Relaxed crystal structures

Ag2HgSnTe4 (I-42m), relaxed in r2SCAN:
{"group": "I-42m", "cell": {"a": 6.475, "c": 12.975}, "sites": [["Ag", "4d", 0, 0.5, 0.25], ["Hg", "2a", 0, 0, 0], ["Sn", "2b", 0, 0, 0.5], ["Te", "8i", 0.2451, 0.2451, 0.371]]}

KAg2AsO4 (I-42m), relaxed in r2SCAN:
{"group": "I-42m", "cell": {"a": 5.936, "c": 6.942}, "sites": [["K", "2a", 0, 0, 0], ["Ag", "4d", 0, 0.5, 0.25], ["As", "2b", 0, 0, 0.5], ["O", "8i", 0.1668, 0.1668, 0.6394]]}

RbAg2AsO4 (I-42m), relaxed in r2SCAN:
{"group": "I-42m", "cell": {"a": 5.907, "c": 7.3}, "sites": [["Rb", "2a", 0, 0, 0], ["Ag", "4d", 0, 0.5, 0.25], ["As", "2b", 0, 0, 0.5], ["O", "8i", 0.1675, 0.1675, 0.3671]]}
